Relaxed point defects in CuBiAg5V5Se4Te20Cs12 (F222)

Each is one defect in a periodic cell, named by the atoms that it adds and removes. Nearby atoms may have rearranged, and its site needn't be the most stable one. Unless it was free, the lattice is the bulk crystal's, which may come from another functional.

One Ag vacancy (Ag9Bi2Cs24Cu2Se8Te40V10, net moment 0.8 μB), relaxed in r2SCAN+rVV10:
95
Lattice="-12.675 0 0 -28.5187 0 12.9021 3.1687 22.1762 0" pbc="T T T"
Cu -6.337 0.016 -0.001
Bi -3.169 0.012 0.003
Ag -9.506 7.27 0.013
V -6.337 7.305 0
V 0 7.294 0
V -9.506 14.889 0.001
Ag -6.338 14.937 0
V -3.17 14.888 -0.001
Ag 0 14.936 -0.001
Cu -9.506 22.173 0.001
Se -14.168 1.37 1.471
Se -7.841 1.371 1.477
Te -14.05 5.804 1.494
Te -7.698 5.813 1.506
Te -11.283 8.77 1.501
Te -4.931 8.785 1.482
Te -10.913 13.414 1.486
Te -4.576 13.41 1.481
Te -8.146 16.38 1.512
Te -1.811 16.376 1.512
Se -7.998 20.806 1.463
Se -1.666 20.826 1.479
Cs -10.995 3.493 1.694
Cs -4.63 3.517 1.678
Cs -14.266 11.084 1.694
Cs -7.934 11.079 1.703
Cs -11.206 18.688 1.664
Cs -4.858 18.698 1.66
Cs -22.243 0.055 4.559
Cs -15.823 0.061 4.564
Cs -18.949 7.287 4.72
Cs -12.704 7.283 4.732
Cs -15.841 14.82 4.738
Cs -9.487 14.815 4.738
Te -18.866 2.157 4.931
Te -22.358 5.108 4.937
Te -21.975 9.562 4.948
Te -15.646 9.592 4.949
Te -18.812 17.1 4.94
Te -12.473 17.08 4.94
Te -16.033 20.044 4.948
Te -12.618 2.332 5.034
Te -15.909 4.916 5.023
Te -19.198 12.516 4.954
Te -12.864 12.537 4.95
Te -9.688 20.019 4.95
V -17.456 3.628 6.448
Ag -23.761 11.043 6.432
Ag -14.263 18.545 6.432
V -23.766 18.55 6.45
V -23.737 3.625 6.457
Ag -20.597 3.647 6.452
V -20.596 11.042 6.452
Ag -17.431 11.039 6.468
V -14.259 11.065 6.452
Ag -20.593 18.549 6.462
V -17.429 18.569 6.45
Te -28.572 2.335 7.868
Te -25.288 4.911 7.881
Te -21.993 12.519 7.947
Te -25.172 20.017 7.949
Te -22.325 2.153 7.972
Te -18.837 5.109 7.968
Te -25.544 9.594 7.953
Te -19.216 9.559 7.954
Te -28.332 12.534 7.953
Te -22.379 17.084 7.96
Te -16.044 17.098 7.958
Te -18.827 20.045 7.952
Cs -28.49 7.285 8.171
Cs -22.248 7.288 8.183
Cs -25.359 14.818 8.168
Cs -19.023 14.818 8.161
Cs -25.374 0.061 8.34
Cs -18.95 0.055 8.344
Cs -36.562 3.515 11.225
Cs -30.197 3.491 11.209
Cs -33.259 11.078 11.198
Cs -26.926 11.082 11.209
Cs -29.997 18.697 11.239
Cs -23.651 18.69 11.236
Se -33.351 1.372 11.425
Se -27.025 1.371 11.434
Te -33.496 5.815 11.395
Te -27.144 5.806 11.407
Te -36.263 8.786 11.422
Te -29.91 8.771 11.403
Te -30.281 13.412 11.417
Te -23.944 13.41 11.421
Te -33.047 16.377 11.388
Te -26.71 16.378 11.39
Se -33.19 20.828 11.422
Se -26.857 20.806 11.44
Bi -38.024 0.012 12.9
Ag -31.687 7.27 12.89
